Relaxed structures: P63mc GaN(10-10) on P-3m1 La2O2S(01-11)

4 cells of GaN(10-10) on 2 of La2O2S(01-11), with [2-423] along [1-213]; the film is strained by +0.1% and −5.0% in the plane and +1.6% along its normal. The learned potential PET-MAD placed the film on the substrate, for up to three pairs of terminations. DFT then relaxed up to 6 Å on each side of the interface, with the rest of the substrate held and the rest of the film rigid, and the same atoms of each slab alone.

The interface (56 Ga, 24 La, 56 N, 24 O and 12 S atoms), relaxed in r2SCAN+rVV10:
172
Lattice="-2.0212 7.7653 0 -8.0848 0 0 0 0 50.4" pbc="T T F"
O -8.088 3.503 6.873
O -4.046 3.503 6.873
La -6.069 2.421 7.407
La -2.027 2.421 7.407
S -8.087 0.064 7.457
S -4.045 0.064 7.457
La -8.087 5.593 7.823
La -4.045 5.593 7.823
O -6.064 4.558 8.574
O -2.022 4.558 8.574
O -6.065 1.907 9.745
O -2.023 1.907 9.745
La -8.088 0.809 10.476
La -4.045 0.809 10.476
S -8.087 6.313 10.684
S -4.045 6.313 10.684
La -6.065 4.046 10.873
La -2.022 4.046 10.873
O -8.085 2.962 11.584
O -4.042 2.962 11.584
O -8.085 0.321 12.864
O -4.042 0.321 12.864
La -8.085 6.994 13.62
La -4.042 6.994 13.62
S -6.064 4.735 13.787
S -2.021 4.735 13.787
La -8.085 2.476 13.953
La -4.042 2.476 13.953
O -6.064 1.384 14.709
O -2.021 1.384 14.709
O -8.085 6.508 15.989
O -4.042 6.508 15.989
La -6.064 5.415 16.745
La -2.021 5.415 16.745
S -8.085 3.157 16.911
S -4.042 3.157 16.911
La -6.064 0.898 17.078
La -2.021 0.898 17.078
O -6.064 7.571 17.833
O -2.021 7.571 17.833
O -6.061 4.905 19.087
O -2.012 4.935 19.099
La -8.044 3.83 19.863
La -4.081 3.866 19.902
S -1.986 1.623 20.035
S -6.103 1.563 20.078
La -2.013 7.004 20.212
La -6.066 7.148 20.169
O -8.013 6.015 20.919
O -4.088 6.054 20.86
O -7.895 3.294 22.259
O -4.224 3.322 22.31
O -2.013 4.783 22.484
La -2.057 2.476 22.739
S -3.971 0.081 22.974
La -8.082 5.502 23.168
La -6.071 2.233 23.257
La -4.044 5.642 23.25
S -0.139 0.134 23.594
O -6.054 4.506 24.1
N -2.015 4.402 25.708
Ga -0.525 0.958 25.786
N -7.516 2.484 25.777
N -4.498 6.32 25.811
N -5.054 0.6 25.875
Ga -5.714 4.887 25.885
Ga -3.121 2.992 26.149
Ga -8.163 6.955 26.212
Ga -5.434 7.732 26.635
N -2.201 1.454 26.694
Ga -8.499 3.831 26.668
Ga -2.942 5.8 26.724
Ga -6.004 1.957 26.801
N -4.807 3.445 26.815
N -7.349 5.365 26.78
N -9.87 7.311 26.854
Ga -1.9 1.907 28.62
N -8.831 3.429 28.587
N -3.256 5.371 28.627
N -5.785 7.324 28.586
N -6.313 1.498 28.67
Ga -4.446 3.886 28.68
Ga -6.96 5.819 28.653
Ga -9.517 7.764 28.7
Ga -4.21 6.77 29.549
N -1.016 0.516 29.587
Ga -4.693 0.945 29.554
N -3.507 2.452 29.556
Ga -7.249 2.904 29.565
N -6.057 4.404 29.577
Ga -1.665 4.825 29.553
N -8.571 6.337 29.578
N -5.036 0.523 31.42
Ga -0.659 0.957 31.423
N -7.562 2.464 31.42
Ga -3.186 2.899 31.423
N -2.004 4.405 31.42
Ga -5.712 4.84 31.423
N -4.53 6.347 31.42
Ga -8.239 6.781 31.423
N -2.258 1.493 32.367
Ga -5.965 1.927 32.364
N -4.784 3.434 32.367
Ga -8.491 3.868 32.364
N -7.311 5.375 32.367
Ga -2.933 5.809 32.364
N -9.837 7.317 32.367
Ga -5.46 7.751 32.364
N -6.299 1.493 34.219
Ga -1.922 1.928 34.222
N -8.826 3.435 34.219
Ga -4.449 3.869 34.222
N -3.267 5.376 34.219
Ga -6.975 5.811 34.222
N -5.794 7.317 34.219
Ga -9.502 7.752 34.222
N -0.995 0.522 35.167
Ga -4.702 0.956 35.163
N -3.521 2.463 35.167
Ga -7.228 2.897 35.163
N -6.048 4.405 35.167
Ga -1.67 4.839 35.163
N -8.574 6.346 35.167
Ga -4.196 6.78 35.163
N -5.036 0.523 37.018
Ga -0.659 0.957 37.021
N -7.562 2.464 37.018
Ga -3.186 2.899 37.021
N -2.004 4.405 37.018
Ga -5.712 4.84 37.021
N -4.53 6.347 37.018
Ga -8.239 6.781 37.021
N -2.258 1.493 37.966
Ga -5.965 1.927 37.962
N -4.784 3.434 37.966
Ga -8.491 3.868 37.962
N -7.311 5.375 37.966
Ga -2.933 5.809 37.962
N -9.837 7.317 37.966
Ga -5.46 7.751 37.962
N -6.307 1.489 39.813
Ga -1.931 1.92 39.83
N -8.834 3.43 39.813
Ga -4.457 3.861 39.83
N -3.276 5.371 39.813
Ga -6.984 5.802 39.83
N -5.802 7.313 39.813
Ga -9.511 7.744 39.83
Ga -4.694 0.97 40.709
Ga -7.221 2.911 40.709
Ga -1.662 4.853 40.709
Ga -4.189 6.794 40.709
N -0.991 0.53 40.77
N -3.518 2.471 40.77
N -6.044 4.412 40.77
N -8.571 6.354 40.77
N -5.053 0.508 42.602
N -7.579 2.45 42.602
N -2.021 4.391 42.602
N -4.548 6.332 42.602
Ga -0.671 0.951 42.697
Ga -3.197 2.893 42.697
Ga -5.724 4.834 42.697
Ga -8.25 6.775 42.697
Ga -3.348 0.113 43.291
Ga -5.875 2.054 43.291
Ga -8.401 3.995 43.291
Ga -2.843 5.937 43.291
N -2.246 1.518 43.578
N -4.772 3.459 43.578
N -7.299 5.4 43.578
N -9.825 7.341 43.578

The strained slab of P63mc GaN(10-10) alone (56 Ga and 56 N atoms), relaxed in r2SCAN+rVV10:
112
Lattice="-2.0212 7.7653 0 -8.0848 0 0 0 0 32" pbc="T T F"
N -5.026 0.536 7.124
N -7.552 2.478 7.124
N -1.994 4.419 7.124
N -4.521 6.36 7.124
Ga -0.57 1.069 7.384
Ga -3.096 3.01 7.384
Ga -5.623 4.951 7.384
Ga -8.149 6.893 7.384
Ga -5.976 1.913 7.989
Ga -8.503 3.855 7.989
Ga -2.944 5.796 7.989
Ga -5.471 7.737 7.989
N -2.272 1.47 8.088
N -4.798 3.411 8.088
N -7.325 5.352 8.088
N -9.851 7.294 8.088
N -6.3 1.493 9.926
N -8.826 3.435 9.926
N -3.268 5.376 9.926
N -5.794 7.317 9.926
Ga -1.915 1.935 9.979
Ga -4.441 3.877 9.979
Ga -6.968 5.818 9.979
Ga -9.495 7.759 9.979
N -1.001 0.512 10.879
Ga -4.711 0.945 10.859
N -3.527 2.454 10.879
Ga -7.237 2.886 10.859
N -6.054 4.395 10.879
Ga -1.679 4.827 10.859
N -8.581 6.336 10.879
Ga -4.205 6.769 10.859
N -5.039 0.519 12.727
Ga -0.662 0.954 12.73
N -7.566 2.46 12.727
Ga -3.189 2.895 12.73
N -2.007 4.402 12.727
Ga -5.716 4.836 12.73
N -4.534 6.343 12.727
Ga -8.242 6.778 12.73
N -2.261 1.489 13.674
Ga -5.968 1.923 13.67
N -4.788 3.431 13.674
Ga -8.495 3.865 13.67
N -7.314 5.372 13.674
Ga -2.936 5.806 13.67
N -9.841 7.313 13.674
Ga -5.463 7.747 13.67
N -6.303 1.49 15.526
Ga -1.926 1.924 15.529
N -8.829 3.431 15.526
Ga -4.452 3.866 15.529
N -3.271 5.372 15.526
Ga -6.979 5.807 15.529
N -5.797 7.314 15.526
Ga -9.505 7.748 15.529
N -0.998 0.518 16.473
Ga -4.705 0.953 16.47
N -3.525 2.46 16.473
Ga -7.232 2.894 16.47
N -6.051 4.401 16.473
Ga -1.673 4.835 16.47
N -8.578 6.342 16.473
Ga -4.2 6.777 16.47
N -5.039 0.519 18.325
Ga -0.662 0.954 18.328
N -7.566 2.46 18.325
Ga -3.189 2.895 18.328
N -2.007 4.402 18.325
Ga -5.716 4.836 18.328
N -4.534 6.343 18.325
Ga -8.242 6.778 18.328
N -2.261 1.489 19.273
Ga -5.968 1.923 19.269
N -4.788 3.431 19.273
Ga -8.495 3.865 19.269
N -7.314 5.372 19.273
Ga -2.936 5.806 19.269
N -9.841 7.313 19.273
Ga -5.463 7.747 19.269
N -6.311 1.485 21.119
Ga -1.934 1.916 21.137
N -8.837 3.427 21.119
Ga -4.461 3.857 21.137
N -3.279 5.368 21.119
Ga -6.987 5.799 21.137
N -5.805 7.309 21.119
Ga -9.514 7.74 21.137
Ga -4.698 0.967 22.016
Ga -7.224 2.908 22.016
Ga -1.666 4.849 22.016
Ga -4.192 6.791 22.016
N -0.995 0.526 22.077
N -3.521 2.467 22.077
N -6.048 4.409 22.077
N -8.574 6.35 22.077
N -5.056 0.505 23.909
N -7.583 2.446 23.909
N -2.025 4.388 23.909
N -4.551 6.329 23.909
Ga -0.674 0.948 24.004
Ga -3.201 2.889 24.004
Ga -5.727 4.83 24.004
Ga -8.254 6.772 24.004
Ga -3.352 0.109 24.597
Ga -5.878 2.05 24.597
Ga -8.405 3.992 24.597
Ga -2.846 5.933 24.597
N -2.249 1.514 24.884
N -4.776 3.455 24.884
N -7.303 5.397 24.884
N -9.829 7.338 24.884
